Cubic WZn12 from first principles

This crystal was built from CrAl12 (Im-3; itself a constructed crystal) by replacing Al by Zn, then replacing Cr by W.

Method
We optimised the atoms and lattice with plane-wave r2SCAN in our DFT code, keeping the symmetry. We then ran the hybrid HSE06 (our DFT code) on the result. For comparison we relaxed it with PBEsol (our DFT code).

Computing times, on virtual CPUs of a shared AMD EPYC server
Method | k-points | One run
r2SCAN (our DFT code) | 6×6×6 | 39 s on 1 CPU
r2SCAN (VASP) | 6×6×6 | not given
PBEsol (our DFT code) | 6×6×6 | 30 s on 1 CPU
mBEEF (VASP) | 6×6×6 | not given
r2SCAN+rVV10 (our DFT code) | 6×6×6 | 22 s on 1 CPU
HSE06 (our DFT code) | 6×6×6 | 58 s on 8 CPUs
HSE12s (our DFT code) | 6×6×6 | 67 s on 8 CPUs
One run is the wall time to compute the 13-atom cell from scratch, at fixed geometry with those k-points, plus any analysis of its bands, orbitals and charges, which differs between methods.

HSE06 tends to make a metal's bands too wide and its moments too large, so a GGA is often nearer to measurement. The density of states is a broadened average over interpolated bands, and can be 20% or more from the value at the Fermi level itself.

Structure
The crystal is cubic (Im-3). Its primitive cell in POSCAR format:
WZn12
1.0
-3.6671 3.6671 3.6671
3.6671 -3.6671 3.6671
3.6671 3.6671 -3.6671
Zn W
12 1
Direct
0.1855 0.6857 0.8712
0.8145 0.3143 0.1288
0.8145 0.6857 0.5002
0.1855 0.3143 0.4998
0.3143 0.1288 0.8145
0.6857 0.8712 0.1855
0.3143 0.4998 0.1855
0.6857 0.5002 0.8145
0.4998 0.1855 0.3143
0.5002 0.8145 0.6857
0.1288 0.8145 0.3143
0.8712 0.1855 0.6857
0 0 0

Properties
Property | r2SCAN | HSE06 | PBEsol
Formation energy (eV/atom) | 0.160 | n/a | 0.152
Volume per atom (Å³) | 15.17 | n/a | 14.93
Density of states within 0.4 eV of E_F (states/eV per atom) | 0.27 | 0.23 | 0.29
Highest phonon at Γ (cm⁻¹) | n/a | n/a | 203

It has no band gap in r2SCAN, and the states at the Fermi level are mainly Zn p and W d. It has none in HSE06 or HSE12s either.

Stability
At 0 K, the machine-learned potential PET-OMat-S finds no imaginary vibration at the zone centre. In r2SCAN it is unstable against its elements.